Crystal record: BaZnAsI (Pmm2)

This crystal was derived from SrZnAsI (Pmm2; itself a randomly generated crystal) by replacing Sr by Ba.

Method
VASP relaxed the cell in PBEsol, with PBE PAW potentials (Zn, As, I, Ba_sv), a 450 eV cutoff, Gaussian smearing of 0.1 eV. A copy was also relaxed with the machine-learned potential MACE-MPA-0.

Computing times, on virtual CPUs of a shared server
Method | k-points | One run
PBEsol (VASP) | 9×8×6 | 2.4 min on 1 CPU
MACE-MPA-0 | n/a | under 1 s on 1 CPU
One run is the wall time to compute the 4-atom cell from scratch, at fixed geometry with those k-points, plus any analysis of its bands, orbitals and charges, which differs between methods.

An atom moved by 0.8 Å as the cell relaxed, so its bonds may not be those that it was built with. The cell's proportions changed by 58% as it relaxed. The formation energy's elemental references include the I2 molecule.

Structure
The crystal is orthorhombic (Pmm2). Its primitive cell in POSCAR format:
BaZnAsI
1.0
4.3543 0 0
0 6.4718 0
0 0 5.3552
Zn As Ba I
1 1 1 1
Direct
0 0 0.4353
0.5 0 0.2643
0.5 0.5 0.2822
0 0.5 0.782

Stability
At 0 K, MACE-MPA-0 finds it unstable, with imaginary vibration at the zone centre (down to 57i cm⁻¹).

Properties
Property | PBEsol | MACE-MPA-0
Formation energy (eV/atom) | −0.762 | −0.836
Volume per atom (Å³) | 37.73 | 40.05

It has no band gap in PBEsol.